Relaxed surfaces of LaNi2P2 (I4/mmm)

Miller indices refer to the conventional cell with roughly a = 4.0 Å, c = 9.6 Å. A slab's termination, or an adsorbate's site, needn't be the most stable one. Unless it was free, the lattice is the bulk crystal's, which may come from another functional.

A (103) slab (3 La, 6 Ni and 6 P atoms), relaxed in RPBE:
15
Lattice="3.9655 0 0 -1.9827 7.9096 0 0 0 22.1745" pbc="T T F"
Ni 1.983 1.727 8.25
P 0.001 7.344 8.319
P 0.001 2.663 8.477
La 1.983 5.064 8.526
Ni 0.001 0.321 9.009
Ni 0 6.642 10.53
P 0 4.371 10.906
La 1.983 1.945 11.087
P 1.983 7.429 11.269
Ni 1.983 5.158 11.645
Ni -0.001 3.57 13.165
La 0 6.736 13.648
P -0.001 1.228 13.697
Ni 1.982 2.163 13.925
P 1.982 4.456 13.855

A (103) slab with H added as an adsorbate (1 H, 6 La, 12 Ni and 12 P atoms), relaxed in RPBE with the first 16 atoms held:
31
Lattice="7.931 0 0 -1.9827 7.9096 0 0 0 22.1745" pbc="T T F"
Ni 1.983 1.727 7
Ni 5.949 1.727 7
P 0.001 7.344 7.069
P 3.966 7.344 7.069
P 0.001 2.663 7.227
P 3.966 2.663 7.227
La 1.983 5.064 7.276
La 5.949 5.064 7.276
Ni 0.001 0.321 7.759
Ni 3.966 0.321 7.759
Ni 0 6.642 9.28
Ni 3.965 6.642 9.28
P 0 4.371 9.656
P 3.966 4.371 9.656
La 1.983 1.945 9.837
La 5.948 1.945 9.837
P 1.984 7.414 10.005
P 5.946 7.436 10.026
Ni 1.99 5.151 10.422
Ni 5.939 5.152 10.423
Ni 3.972 3.678 11.884
Ni 0.009 3.683 11.956
P 3.971 1.325 12.333
La -0.023 6.842 12.392
La 3.996 6.838 12.407
P 5.96 4.549 12.642
P 1.984 4.569 12.646
Ni 2.01 2.284 12.684
Ni 5.935 2.274 12.681
P 0.008 1.385 13.117
H 0.007 1.695 14.535

A (103) slab with H added as an adsorbate (1 H, 6 La, 12 Ni and 12 P atoms), relaxed in RPBE with the first 16 atoms held:
31
Lattice="7.931 0 0 -1.9827 7.9096 0 0 0 22.1745" pbc="T T F"
Ni 1.983 1.727 7
Ni 5.949 1.727 7
P 0.001 7.344 7.069
P 3.966 7.344 7.069
P 0.001 2.663 7.227
P 3.966 2.663 7.227
La 1.983 5.064 7.276
La 5.949 5.064 7.276
Ni 0.001 0.321 7.759
Ni 3.966 0.321 7.759
Ni 0 6.642 9.28
Ni 3.965 6.642 9.28
P 0 4.371 9.656
P 3.966 4.371 9.656
La 1.983 1.945 9.837
La 5.948 1.945 9.837
P 5.948 7.436 10.007
P 1.983 7.456 10.016
Ni 1.984 5.196 10.399
Ni 5.948 5.163 10.393
Ni -0.016 3.505 11.961
Ni 3.979 3.507 11.962
La -0.026 6.723 12.375
La 3.991 6.729 12.376
P -0.008 1.169 12.477
P 3.972 1.168 12.453
P 1.981 4.325 12.502
P 5.948 4.429 12.616
Ni 1.984 2.077 12.692
Ni 5.946 2.109 12.67
H 1.981 5.387 13.581

A (103) slab (6 La, 12 Ni and 12 P atoms), relaxed in RPBE with the first 16 atoms held:
30
Lattice="7.931 0 0 -1.9827 7.9096 0 0 0 22.1745" pbc="T T F"
Ni 1.983 1.727 7
Ni 5.949 1.727 7
P 0.001 7.344 7.069
P 3.966 7.344 7.069
P 0.001 2.663 7.227
P 3.966 2.663 7.227
La 1.983 5.064 7.276
La 5.949 5.064 7.276
Ni 0.001 0.321 7.759
Ni 3.966 0.321 7.759
Ni 0 6.642 9.28
Ni 3.965 6.642 9.28
P 0 4.371 9.656
P 3.966 4.371 9.656
La 1.983 1.945 9.837
La 5.948 1.945 9.837
P 1.983 7.428 10.015
P 5.948 7.428 10.015
Ni 1.982 5.158 10.4
Ni 5.948 5.158 10.4
Ni 0.003 3.585 11.914
Ni 3.969 3.586 11.912
La 0.002 6.753 12.399
La 3.967 6.753 12.399
P 0.003 1.246 12.462
P 3.968 1.245 12.459
P 1.986 4.469 12.616
P 5.952 4.469 12.617
Ni 1.986 2.179 12.681
Ni 5.951 2.178 12.681

A (103) slab with S added as an adsorbate (6 La, 12 Ni, 12 P and 1 S atoms), relaxed in RPBE with the first 16 atoms held:
31
Lattice="7.931 0 0 -1.9827 7.9096 0 0 0 22.1745" pbc="T T F"
Ni 1.983 1.727 7
Ni 5.949 1.727 7
P 0.001 7.344 7.069
P 3.966 7.344 7.069
P 0.001 2.663 7.227
P 3.966 2.663 7.227
La 1.983 5.064 7.276
La 5.949 5.064 7.276
Ni 0.001 0.321 7.759
Ni 3.966 0.321 7.759
Ni 0 6.642 9.28
Ni 3.965 6.642 9.28
P 0 4.371 9.656
P 3.966 4.371 9.656
La 1.983 1.945 9.837
La 5.948 1.945 9.837
P 5.948 7.428 10.005
P 1.983 7.423 10.074
Ni 5.949 5.18 10.397
Ni 1.984 5.158 10.497
Ni -0.003 3.541 11.898
Ni 3.962 3.548 11.886
P 3.979 1.236 12.325
P -0.015 1.193 12.421
La -0.001 6.737 12.49
La 3.962 6.752 12.49
P 1.98 4.299 12.624
P 5.946 4.451 12.603
Ni 1.98 2.086 12.665
Ni 5.949 2.163 12.655
S 1.987 5.638 14.302

A (103) slab with S added as an adsorbate (6 La, 12 Ni, 12 P and 1 S atoms), relaxed in RPBE with the first 16 atoms held:
31
Lattice="7.931 0 0 -1.9827 7.9096 0 0 0 22.1745" pbc="T T F"
Ni 1.983 1.727 7
Ni 5.949 1.727 7
P 0.001 7.344 7.069
P 3.966 7.344 7.069
P 0.001 2.663 7.227
P 3.966 2.663 7.227
La 1.983 5.064 7.276
La 5.949 5.064 7.276
Ni 0.001 0.321 7.759
Ni 3.966 0.321 7.759
Ni 0 6.642 9.28
Ni 3.965 6.642 9.28
P 0 4.371 9.656
P 3.966 4.371 9.656
La 1.983 1.945 9.837
La 5.948 1.945 9.837
P 1.983 7.421 10.047
P 5.948 7.433 10.008
Ni 1.992 5.162 10.425
Ni 5.933 5.172 10.414
Ni 3.972 3.664 11.848
Ni 0.027 3.686 11.962
P 3.973 1.261 12.268
La -0.037 6.815 12.516
La 4.021 6.792 12.529
P 0.019 1.417 12.61
Ni 5.939 2.237 12.597
Ni 2.023 2.266 12.622
P 5.962 4.483 12.614
P 1.998 4.541 12.658
S 0.013 0.11 14.359
